Relaxed surfaces of HgMg2Te3 (Imm2)

Miller indices refer to the conventional cell with roughly a = 13.7 Å, b = 4.6 Å, c = 6.5 Å. A slab's termination, or an adsorbate's site, needn't be the most stable one. Unless it was free, the lattice is the bulk crystal's, which may come from another functional.

A (010) slab (8 Hg, 16 Mg and 24 Te atoms), relaxed in r2SCAN+rVV10 with the first 12 atoms held:
48
Lattice="6.438 0 0 0 13.7206 0 0 0 30.3953" pbc="T T F"
Hg 0 0 14.049
Te 1.638 2.318 14.049
Mg 6.429 4.563 14.049
Te 1.563 6.86 14.049
Mg 6.429 9.157 14.049
Te 1.638 11.402 14.049
Te 4.782 0 16.346
Mg 3.21 2.297 16.346
Te 4.858 4.542 16.346
Hg 3.219 6.86 16.346
Te 4.858 9.179 16.346
Mg 3.21 11.424 16.346
Te 4.955 0 6.857
Te 5.031 4.539 6.978
Te 5.031 9.182 6.978
Mg 3.692 2.276 7.704
Mg 3.692 11.444 7.704
Hg 3.764 6.86 7.782
Hg 6.316 0 9.294
Mg 0.012 4.553 9.351
Mg 0.012 9.167 9.351
Te 1.627 2.281 9.5
Te 1.572 6.86 9.501
Te 1.627 11.44 9.5
Te 4.811 0 11.721
Te 4.899 4.535 11.713
Te 4.899 9.186 11.713
Mg 3.226 2.298 11.781
Hg 3.265 6.86 11.79
Mg 3.226 11.423 11.781
Hg 0.046 0 18.606
Mg 0.007 4.562 18.614
Mg 0.007 9.158 18.614
Te 1.68 2.326 18.682
Te 1.592 6.86 18.675
Te 1.68 11.395 18.682
Te 4.791 0 20.894
Te 4.846 4.579 20.895
Te 4.846 9.141 20.895
Mg 3.231 2.307 21.044
Mg 3.231 11.414 21.044
Hg 3.097 6.86 21.102
Hg 0.545 0 22.613
Mg 0.473 4.584 22.691
Mg 0.473 9.136 22.691
Te 1.812 2.322 23.417
Te 1.812 11.399 23.417
Te 1.736 6.86 23.538
